Relaxed structures from a DFT study of the aqueous equilibrium [Sn(OH)4(H2O)2] + C2H8O7P2 ⇌ [Sn(C2H6O7P2)(OH)2(H2O)2] + 2 H2O; ligand, in any protonation state: 1-hydroxyethane-1,1-diphosphonate

They can include metastable forms and fragments. Learned potentials proposed many of the starting structures.

A dissolved species (2 C, 12 H, 11 O, 2 P and 1 Sn atoms, singlet), relaxed in B3LYP-D4 in a continuum of water:
28
pbc="F F F"
Sn -0.639 0.061 1.764
O 1.058 0.789 0.776
P 1.752 0.006 -0.369
O 3.102 0.767 -0.716
O 2.062 -1.414 -0.016
C 0.702 0.172 -1.885
C 1.172 -0.828 -2.94
O 0.894 1.49 -2.406
P -1.103 -0.086 -1.466
O -1.152 -0.776 -0.073
O -1.649 1.392 -1.272
O -1.818 -0.814 -2.54
H 0.606 -0.67 -3.869
H 1.016 -1.86 -2.601
H 2.242 -0.683 -3.148
O -1.781 1.672 1.29
O -2.378 -1.091 2.449
O 0.407 -1.841 1.963
O -0.102 0.42 3.646
H 2.978 1.647 -1.118
H 0.291 2.108 -1.958
H -1.751 1.661 -0.295
H -1.435 2.496 1.672
H -2.82 -0.746 3.246
H -3.074 -1.24 1.783
H 1.136 -1.87 1.263
H 0.83 -1.976 2.83
H -0.544 1.214 3.989

A dissolved species (2 C, 14 H, 12 O, 2 P and 1 Sn atoms, singlet), relaxed in B3LYP-D4 in a continuum of water:
31
pbc="F F F"
Sn 0.319 1.198 -1.775
O -0.416 -0.688 -1.321
P -1.465 -1.242 -0.33
O -2.072 -2.54 -0.71
O -2.556 -0.105 -0.126
C -0.608 -1.353 1.318
C -1.418 -2.225 2.28
O -0.431 -0.035 1.868
P 1.092 -2.051 1.091
O 1.056 -3.251 0.228
O 2.067 -0.902 0.696
O 1.59 -2.45 2.55
H -0.962 -2.2 3.279
H -2.448 -1.842 2.352
H -1.46 -3.265 1.932
O 2.135 0.319 -1.532
O -1.565 1.909 -1.482
O 1.25 3.212 -2.011
O 0.314 1.032 -3.771
O 0.602 1.851 0.346
H 0.973 3.901 -1.38
H -1.573 2.777 -1.048
H 2.079 -0.454 -0.24
H -0.501 1.402 -4.147
H 0.232 1.168 0.981
H -1.283 0.284 2.213
H 1.782 -1.71 3.153
H 2.868 0.955 -1.516
H 1.542 1.944 0.581
H -2.299 0.765 -0.578
H 1.157 3.597 -2.901

A dissolved species (2 C, 12 H, 11 O, 2 P and 1 Sn atoms, singlet), relaxed in B3LYP-D4 in a continuum of water:
28
pbc="F F F"
Sn -1.824 -0.989 -0.51
O 0.17 -0.717 -1.183
P 1.436 -0.716 -0.299
O 1.483 -1.854 0.677
O 2.695 -0.642 -1.255
C 1.496 0.875 0.65
C 2.377 1.944 0.006
O 1.998 0.6 1.96
P -0.242 1.514 0.829
O -1.172 0.292 1.025
O -0.66 2.414 -0.289
O -0.226 2.335 2.186
H 2.324 2.872 0.594
H 2.05 2.158 -1.02
H 3.419 1.598 -0.015
O -2.312 0.858 -1.583
O -1.004 -2.652 0.659
O -3.583 -1.093 0.425
O -2.271 -2.111 -2.101
H -0.018 -2.504 0.811
H 2.894 -1.458 -1.751
H 1.755 -0.308 2.213
H 0.227 1.888 2.925
H -1.731 1.608 -1.238
H -2.185 0.807 -2.547
H -1.419 -2.772 1.532
H -4.196 -1.664 -0.066
H -1.48 -2.287 -2.636

A dissolved species (2 C, 14 H, 12 O, 2 P and 1 Sn atoms, singlet), relaxed in B3LYP-D4 in a continuum of water:
31
pbc="F F F"
Sn 0.178 1.261 -1.767
O -0.5 -0.641 -1.297
P -1.497 -1.218 -0.265
O -2.132 -2.502 -0.648
O -2.563 -0.077 0.029
C -0.553 -1.382 1.329
C -1.313 -2.282 2.307
O -0.335 -0.083 1.907
P 1.131 -2.072 0.987
O 1.051 -3.236 0.079
O 2.079 -0.901 0.591
O 1.704 -2.529 2.401
H -0.803 -2.289 3.28
H -2.336 -1.9 2.447
H -1.377 -3.311 1.93
O 2.022 0.42 -1.567
O -1.715 1.926 -1.449
O 0.974 3.331 -1.995
O -0.016 1.17 -3.757
O 0.542 1.874 0.359
H 1.685 3.602 -1.387
H -2.358 0.786 -0.46
H 2.034 -0.404 -0.323
H 0.781 0.789 -4.16
H 0.275 1.146 0.996
H -1.174 0.244 2.276
H 1.922 -1.811 3.022
H 2.735 1.078 -1.53
H 0.023 2.654 0.622
H -1.743 2.817 -1.064
H 1.282 3.542 -2.895

A dissolved species with 12 outer waters (2 C, 36 H, 23 O, 2 P and 1 Sn atoms, singlet), relaxed in B3LYP-D4 in a continuum of water:
64
pbc="F F F"
Sn 0.624 -0.107 0.626
O 2.368 0.588 -0.324
P 3.094 -0.193 -1.465
O 4.447 0.539 -1.752
O 3.321 -1.635 -1.13
C 2.071 -0.013 -3.006
C 2.537 -1.042 -4.037
O 2.285 1.284 -3.566
P 0.26 -0.229 -2.62
O 0.155 -0.922 -1.237
O -0.264 1.262 -2.444
O -0.464 -0.94 -3.707
H 1.999 -0.88 -4.981
H 2.343 -2.065 -3.69
H 3.616 -0.931 -4.22
O -0.405 1.581 0.081
O -1.069 -1.127 1.338
O 1.7 -1.959 0.923
O 1.188 0.577 2.451
H 4.442 1.567 -1.807
H 1.749 1.939 -3.088
H -0.33 1.552 -1.461
H -0.041 2.366 0.545
H -1.431 -0.728 2.216
H -1.86 -1.153 0.683
H 2.377 -2.034 0.183
H 2.221 -1.919 1.785
H 0.468 0.456 3.094
O -3.177 1.626 -2.737
H -3.278 1.72 -1.764
H -2.21 1.617 -2.857
O 0.957 3.318 1.882
H 1.071 2.443 2.319
H 0.55 3.897 2.544
O -3.959 -3.095 1.678
H -3.07 -3.499 1.793
H -3.81 -2.401 0.999
O -1.27 -3.903 1.928
H -1.004 -2.976 1.756
H -0.995 -4.074 2.841
O 4.492 3.104 -1.753
H 3.875 3.479 -2.4
H 4.075 3.255 -0.865
O -3.139 -1.183 -2.853
H -2.221 -1.255 -3.195
H -3.305 -0.213 -2.891
O 2.968 -1.414 3.162
H 2.693 -1.896 3.957
H 2.425 -0.59 3.152
O -3.115 1.611 0.061
H -2.13 1.656 0.174
H -3.498 2.204 0.724
O -1.92 -0.141 3.538
H -2.755 -0.641 3.759
H -2.197 0.778 3.398
O -4.081 -1.671 3.997
H -4.114 -2.197 3.153
H -4.93 -1.206 4.042
O -3.176 -1.101 -0.124
H -3.346 -0.134 -0.018
H -3.109 -1.24 -1.106
O 3.476 2.916 0.732
H 2.686 3.33 1.137
H 3.14 2.039 0.448
